Relaxed surfaces of CaF2 (P-62m)

Miller indices refer to the conventional cell with roughly a = 6.0 Å, c = 3.5 Å. A slab's termination, or an adsorbate's site, needn't be the most stable one. Unless it was free, the lattice is the bulk crystal's, which may come from another functional.

A (10-10) slab (9 Ca and 18 F atoms), relaxed in r2SCAN+rVV10:
27
Lattice="3.4703 0 0 0 5.9842 0 0 0 29.6459" pbc="T T F"
F 1.735 0.877 7.13
Ca 0 0.006 7.994
F 0 3.814 8.212
F 0 1.541 9.601
Ca 1.735 3.097 9.596
F 1.735 5.499 9.732
F 0 3.829 10.961
Ca 0 0.081 11.377
F 1.735 1.833 11.753
F 1.735 4.824 12.701
Ca 0 3.071 13.09
F 0 0.85 13.49
Ca 1.735 0.075 14.823
F 1.735 2.535 14.823
F 0 4.519 14.823
F 0 0.85 16.156
Ca 0 3.071 16.556
F 1.735 4.824 16.945
F 1.735 1.833 17.893
Ca 0 0.081 18.268
F 0 3.829 18.685
F 1.735 5.499 19.913
F 0 1.541 20.045
Ca 1.735 3.097 20.05
F 0 3.814 21.434
Ca 0 0.006 21.652
F 1.735 0.877 22.516

A (10-11) slab (24 Ca and 48 F atoms), relaxed in r2SCAN+rVV10 with the first 26 atoms held:
72
Lattice="5.9842 0 0 0 12.4742 0 0 0 26.5541" pbc="T T F"
Ca 2.992 0.495 11.355
Ca 0 6.733 11.355
Ca 0 2.896 11.835
F 3.524 2.896 11.835
F 0.532 9.133 11.835
Ca 2.992 9.133 11.835
Ca 2.992 5.297 12.316
Ca 0 11.534 12.316
F 5.214 4.97 12.535
F 2.222 11.208 12.535
F 1.23 1.126 13.021
F 4.222 7.363 13.021
F 1.541 3.862 13.277
F 4.533 10.099 13.277
F 4.222 0.36 13.533
F 1.23 6.597 13.533
F 5.214 2.753 14.019
F 2.222 8.99 14.019
Ca 2.992 2.426 14.238
Ca 0 8.663 14.238
Ca 0 4.827 14.719
F 3.524 4.827 14.719
F 0.532 11.064 14.719
Ca 2.992 11.064 14.719
Ca 0 0.991 15.199
Ca 2.992 7.228 15.199
F 1.592 12.332 7.486
F 1.213 2.883 7.955
F 4.133 8.916 7.959
F 2.516 5.196 8.154
F 5.196 11.391 8.19
Ca 3.039 11.163 8.503
Ca 0.303 4.809 8.613
Ca 0.141 0.88 8.85
F 0.575 7.029 9.006
Ca 2.997 7.248 8.991
F 3.585 0.922 9.134
Ca 2.965 3.191 9.357
Ca 5.821 9.611 9.366
F 5.163 3.078 9.475
F 2.048 9.287 9.458
F 4.403 5.536 10.028
F 1.222 11.675 10.176
F 1.504 1.918 10.429
F 4.505 8.162 10.451
F 1.319 4.633 10.634
F 4.192 10.858 10.653
F 5.238 0.828 11.139
F 2.239 7.057 11.133
F 2.246 0.658 15.415
F 5.231 6.904 15.421
F 1.2 3.102 15.901
F 4.311 9.328 15.92
F 1.513 5.798 16.103
F 4.496 12.043 16.125
F 4.214 2.285 16.378
F 1.411 8.425 16.526
F 5.04 4.674 17.096
F 2.171 10.882 17.079
Ca 2.829 4.35 17.188
Ca 5.957 10.769 17.197
F 0.592 0.565 17.42
F 3.567 6.932 17.548
Ca 0.005 6.712 17.563
Ca 3.133 0.606 17.704
Ca 3.295 9.152 17.941
Ca 0.047 2.798 18.051
F 2.203 2.57 18.364
F 5.508 8.765 18.4
F 1.141 5.045 18.595
F 4.205 11.078 18.599
F 4.584 1.628 19.068

A (10-12) slab (21 Ca and 42 F atoms), relaxed in r2SCAN+rVV10 with the first 26 atoms held:
63
Lattice="5.9842 0 0 0 10.9305 0 0 0 27.214" pbc="T T F"
F 1.541 2.204 11.477
F 0.532 7.669 11.477
Ca 2.992 7.669 11.477
F 5.214 0.938 11.901
Ca 2.992 0.565 12.026
F 4.222 5.649 12.154
F 1.23 4.775 12.446
Ca 0 9.858 12.574
F 2.222 9.485 12.699
Ca 0 2.754 13.122
F 3.524 2.754 13.122
F 4.533 8.22 13.122
F 2.222 6.954 13.546
Ca 0 6.582 13.671
F 1.23 0.734 13.799
F 4.222 10.791 14.091
Ca 2.992 4.943 14.219
F 5.214 4.571 14.344
F 1.541 3.305 14.768
F 0.532 8.771 14.768
Ca 2.992 8.771 14.768
F 5.214 2.04 15.191
Ca 2.992 1.667 15.316
F 4.222 6.75 15.444
F 1.23 5.876 15.737
Ca 0 0.029 15.865
F 4.145 8.585 7.712
F 0.705 6.706 8.224
Ca 2.988 6.6 8.321
F 5.505 10.823 8.482
F 4.091 4.719 8.882
Ca 3.314 10.38 8.873
Ca 5.978 8.637 9.237
F 1.144 3.568 9.262
F 2.211 8.512 9.365
F 3.594 1.46 9.813
Ca 0.01 1.68 9.879
F 4.513 7.117 9.875
Ca 5.944 5.361 10.194
F 2.169 5.91 10.272
F 1.398 10.707 10.392
Ca 2.936 3.839 10.782
F 4.333 9.673 10.759
F 5.135 3.42 11.029
F 2.228 10.589 15.987
F 3.565 3.81 16.432
F 4.478 9.369 16.39
Ca 0.046 3.896 16.539
Ca 5.852 7.745 17.029
F 2.072 8.028 16.971
F 1.232 1.882 17.081
F 4.162 0.942 17.343
Ca 3.095 6.086 17.419
F 5.262 5.663 17.656
F 0.583 9.984 17.932
Ca 3.014 9.873 18.159
F 1.818 4.51 18.315
Ca 2.988 2.671 18.44
F 4.084 7.838 18.499
F 5.139 2.949 18.79
Ca 5.908 0.881 19.056
F 2.056 0.987 19.492
F 4.383 10.539 19.765

A (21-30) slab (18 Ca and 36 F atoms), relaxed in r2SCAN+rVV10 with the first 22 atoms held:
54
Lattice="3.4703 0 0 0 15.8328 0 0 0 27.4332" pbc="T T F"
Ca 0 10.178 11.783
F 0 5.33 11.932
F 0 1.422 11.991
F 1.735 11.975 11.979
F 1.735 15.104 12.088
Ca 1.735 6.785 12.436
Ca 0 3.393 13.089
F 1.735 9.11 13.242
F 0 13.605 13.386
Ca 0 0 13.742
F 1.735 1.797 13.938
F 0 7.077 13.949
F 0 10.984 13.891
F 1.735 4.926 14.047
Ca 1.735 12.44 14.395
Ca 0 9.047 15.048
F 1.735 14.765 15.2
F 0 3.427 15.345
Ca 0 5.655 15.701
F 0 0.806 15.85
F 1.735 7.452 15.897
F 0 12.731 15.908
F 1.735 15.505 7.274
F 0 12.315 7.413
Ca 0 14.463 7.912
F 0 9.616 7.955
F 0 5.937 8.174
Ca 1.735 11.138 8.446
Ca 0 7.825 9.233
F 0 2.406 9.396
F 1.735 13.511 9.414
Ca 0 4.573 9.838
F 0 15.549 9.895
F 0 11.513 9.995
F 1.735 6.323 10.107
F 1.735 9.349 10.098
Ca 1.735 1.204 10.43
Ca 0 13.553 11.124
F 1.735 3.485 11.244
F 0 7.952 11.475
F 1.735 10.498 15.964
Ca 1.735 2.122 16.465
Ca 0 14.723 17.044
F 1.735 4.996 17.189
F 0 9.064 17.279
Ca 0 11.368 17.71
F 1.735 0.076 17.774
F 0 2.691 17.9
F 1.735 12.977 17.94
Ca 1.735 8.135 18.223
F 0 6.789 18.621
F 1.735 10.292 18.864
Ca 0 4.543 19.013
F 1.735 4.678 20.215

A (31-40) slab (24 Ca and 48 F atoms), relaxed in r2SCAN+rVV10 with the first 30 atoms held:
72
Lattice="3.4703 0 0 0 21.5765 0 0 0 27.9645" pbc="T T F"
F 0 14.346 11.822
F 1.735 21.53 11.83
Ca 0 16.597 11.974
F 1.735 18.405 12.006
F 1.735 9.857 12.086
Ca 0 4.149 12.453
F 0 11.782 12.562
Ca 1.735 13.278 12.932
F 0 7.896 12.975
F 1.735 5.763 13.268
F 0 20.155 13.259
Ca 0 0.83 13.411
F 1.735 2.637 13.444
F 1.735 15.666 13.523
Ca 0 9.958 13.891
F 0 17.591 14
F 0 13.705 14.413
Ca 1.735 19.087 14.37
F 0 4.388 14.697
F 1.735 11.572 14.705
Ca 0 6.639 14.849
F 1.735 8.446 14.881
F 1.735 21.475 14.961
Ca 0 15.767 15.328
F 0 1.824 15.437
Ca 1.735 3.319 15.807
F 0 19.514 15.85
F 0 10.197 16.134
F 1.735 17.381 16.142
Ca 0 12.448 16.286
F 1.735 21.44 6.953
F 0 18.307 7.416
Ca 0 20.488 7.72
F 0 15.682 8.189
F 1.735 5.966 8.584
Ca 1.735 17.245 8.553
F 0 12.043 8.751
F 0 2.709 8.854
Ca 0 4.88 9.168
F 1.735 19.667 9.301
F 0 0.139 9.611
Ca 0 14.022 9.617
Ca 1.735 1.666 10.035
F 0 17.744 10.073
F 0 8.658 10.3
F 1.735 15.606 10.35
Ca 0 10.843 10.541
F 1.735 4.001 10.727
F 1.735 12.578 10.656
Ca 0 19.884 11.017
F 0 6.034 11.077
Ca 1.735 7.541 11.433
F 0 2.073 11.507
F 1.735 5.767 16.293
F 1.735 14.204 16.429
Ca 0 0.066 16.806
F 0 7.692 16.878
F 0 3.809 17.345
Ca 1.735 9.092 17.312
F 1.735 1.238 17.458
F 0 15.987 17.539
F 1.735 11.76 17.8
Ca 0 18.35 17.78
F 1.735 19.905 17.893
Ca 0 5.828 18.067
Ca 1.735 15.158 18.589
F 0 9.626 18.766
F 1.735 6.756 18.965
F 0 13.763 18.955
F 1.735 17.322 19.053
Ca 0 11.603 19.661
F 1.735 11.93 20.828

A (30-31) slab (42 Ca and 84 F atoms), relaxed in r2SCAN+rVV10 with the first 48 atoms held:
126
Lattice="11.9685 0 0 2.9921 11.6294 0 0 0 25.8454" pbc="T T F"
F 4.222 0.193 11.015
F 10.206 0.193 11.015
F 5.214 9.915 10.955
F 11.198 9.915 10.955
F 3.524 7.767 11.376
Ca 5.984 7.767 11.376
F 9.508 7.767 11.376
Ca 11.968 7.767 11.376
F 1.23 3.711 11.737
F 7.214 3.711 11.737
F 5.214 5.619 11.798
F 11.198 5.619 11.798
Ca 5.984 1.567 12.149
Ca 11.968 1.567 12.149
Ca 2.992 5.443 12.149
Ca 8.976 5.443 12.149
F 7.525 9.32 12.149
F 13.509 9.32 12.149
F 2.222 1.392 12.501
F 8.206 1.392 12.501
F 4.222 3.3 12.562
F 10.206 3.3 12.562
F 3.524 10.873 12.923
Ca 5.984 10.873 12.923
F 9.508 10.873 12.923
Ca 11.968 10.873 12.923
F 7.214 6.817 13.283
F 13.198 6.817 13.283
F 5.214 8.725 13.344
F 11.198 8.725 13.344
F 4.533 0.797 13.696
F 10.517 0.797 13.696
Ca 5.984 4.674 13.696
Ca 11.968 4.674 13.696
Ca 2.992 8.55 13.696
Ca 8.976 8.55 13.696
F 2.222 4.498 14.048
F 8.206 4.498 14.048
F 4.222 6.406 14.108
F 10.206 6.406 14.108
Ca 2.992 2.35 14.469
F 6.516 2.35 14.469
Ca 8.976 2.35 14.469
F 12.501 2.35 14.469
F 7.214 9.924 14.83
F 13.198 9.924 14.83
F 2.222 0.202 14.89
F 8.206 0.202 14.89
F 1.623 0.318 7.423
F 2.512 5.882 7.486
F 8.55 5.856 7.502
F 11.282 3.587 7.654
F 5.301 3.681 7.658
Ca 9.162 3.842 7.791
Ca 3.137 3.874 7.777
Ca 11.958 1.432 8.349
F 9.376 1.519 8.342
Ca 5.795 1.575 8.47
F 3.585 1.748 8.508
F 8.051 11.16 8.469
F 14.06 11.08 8.595
F 10.119 9.36 8.71
F 4.081 9.249 8.779
Ca 5.822 10.76 8.877
F 1.475 3.148 9.002
F 7.449 3.125 8.968
Ca 3.032 7.294 9.08
Ca 9.027 7.335 9.054
Ca 11.987 10.672 9.087
F 5.157 6.694 9.331
F 11.12 6.676 9.327
F 7.331 8.82 9.529
F 13.278 8.789 9.584
Ca 5.959 4.699 9.846
F 9.546 4.429 9.934
F 3.572 4.484 9.927
Ca 11.924 4.649 9.854
F 7.185 0.583 10.059
F 1.183 0.607 10.2
F 11.201 2.477 10.235
F 5.255 2.557 10.325
F 7.579 6.19 10.48
F 13.537 6.173 10.498
Ca 8.886 10.183 10.522
Ca 2.967 2.308 10.645
Ca 8.97 2.265 10.611
Ca 2.979 10.156 10.578
Ca 5.961 7.81 15.203
Ca 11.96 7.852 15.234
F 10.559 3.936 15.348
Ca 8.885 11.56 15.324
Ca 14.948 11.594 15.269
F 4.571 3.934 15.363
F 8.248 7.559 15.52
F 2.224 7.642 15.611
F 4.177 9.509 15.645
F 10.176 9.533 15.786
F 6.569 5.634 15.916
F 12.533 5.687 15.911
Ca 8.947 5.414 16.005
Ca 2.951 5.473 15.988
F 4.333 1.296 16.313
F 10.292 1.328 16.264
F 8.148 3.392 16.51
F 2.142 3.473 16.525
Ca 6.032 2.779 16.778
Ca 12.01 2.826 16.779
F 4.47 6.967 16.845
Ca 11.988 11.075 16.759
F 10.441 6.995 16.875
Ca 5.824 10.991 16.969
F 7.122 0.747 17.134
F 1.096 0.878 17.067
F 14.064 10.669 17.249
F 6.578 8.358 17.344
Ca 8.787 8.539 17.376
F 8.048 10.583 17.373
F 12.37 8.602 17.504
Ca 2.986 8.687 17.496
Ca 6.132 6.227 18.064
Ca 12.156 6.287 18.056
F 8.295 6.425 18.181
F 2.31 6.532 18.192
F 11.492 4.292 18.337
F 5.555 4.204 18.364
F 4.617 9.805 18.42

A (10-11) slab (24 Ca and 48 F atoms), relaxed in r2SCAN+rVV10 with the first 26 atoms held:
72
Lattice="6.9177 0 0 1.7409 10.791 0 0 0 26.5541" pbc="T T F"
Ca 6.07 2.912 11.355
Ca 3.482 8.308 11.355
Ca 2.611 1.253 11.835
F 1.547 3.471 11.835
Ca 6.941 6.648 11.835
F 5.877 8.866 11.835
Ca 3.482 4.989 12.316
Ca 7.811 10.384 12.316
F 4.148 2.844 12.535
F 1.56 8.24 12.535
F 5.877 4.774 13.021
F 3.288 10.169 13.021
F 4.148 0.281 13.277
F 1.56 5.677 13.277
F 6.48 1.745 13.533
F 3.892 7.14 13.533
F 2.149 1.885 14.019
F 6.478 7.281 14.019
Ca 0.893 3.747 14.238
Ca 5.223 9.143 14.238
Ca 4.352 2.088 14.719
F 3.288 4.306 14.719
Ca 1.764 7.483 14.719
F 7.617 9.701 14.719
Ca 0.893 0.429 15.199
Ca 5.223 5.824 15.199
F 2.233 9.148 7.48
F 3.111 0.136 7.981
F 7.328 5.534 7.953
F 3.188 5.373 8.099
F 5.686 0.242 8.277
Ca 1.929 7.299 8.46
Ca 4.388 1.934 8.635
Ca 0.932 0.115 8.816
F 6.46 2.799 9.009
Ca 5.237 5.811 9.016
F 4.111 7.88 9.122
F 2.273 2.113 9.376
Ca 1.593 4.206 9.371
Ca 6.053 9.588 9.388
F 6.765 7.49 9.494
F 4.161 3.898 10.102
F 1.587 9.315 10.203
F 4.162 10.24 10.431
F 6.711 4.89 10.481
F 2.16 6.234 10.607
F 4.672 0.919 10.669
F 0.405 1.046 11.067
F 4.759 6.425 11.166
F 5.894 3.648 15.38
F 3.306 9.074 15.486
F 3.318 0.249 15.888
F 7.665 5.569 15.938
F 5.859 1.139 16.094
F 3.305 6.538 16.117
F 5.659 7.919 16.375
F 1.272 2.498 16.457
F 3.802 2.819 17.01
Ca 2.625 4.696 17.151
F 8.208 8.21 17.194
Ca 7.029 10.063 17.208
F 5.153 5.082 17.418
Ca 6.062 2.908 17.526
F 2.502 10.763 17.562
Ca 3.698 8.106 17.752
Ca 2.695 1.095 17.91
Ca 6.975 6.441 18.098
F 5.046 9.861 18.309
F 0.737 4.197 18.44
F 4.945 1.158 18.574
F 2.338 6.353 18.605
F 5.312 7.313 19.092
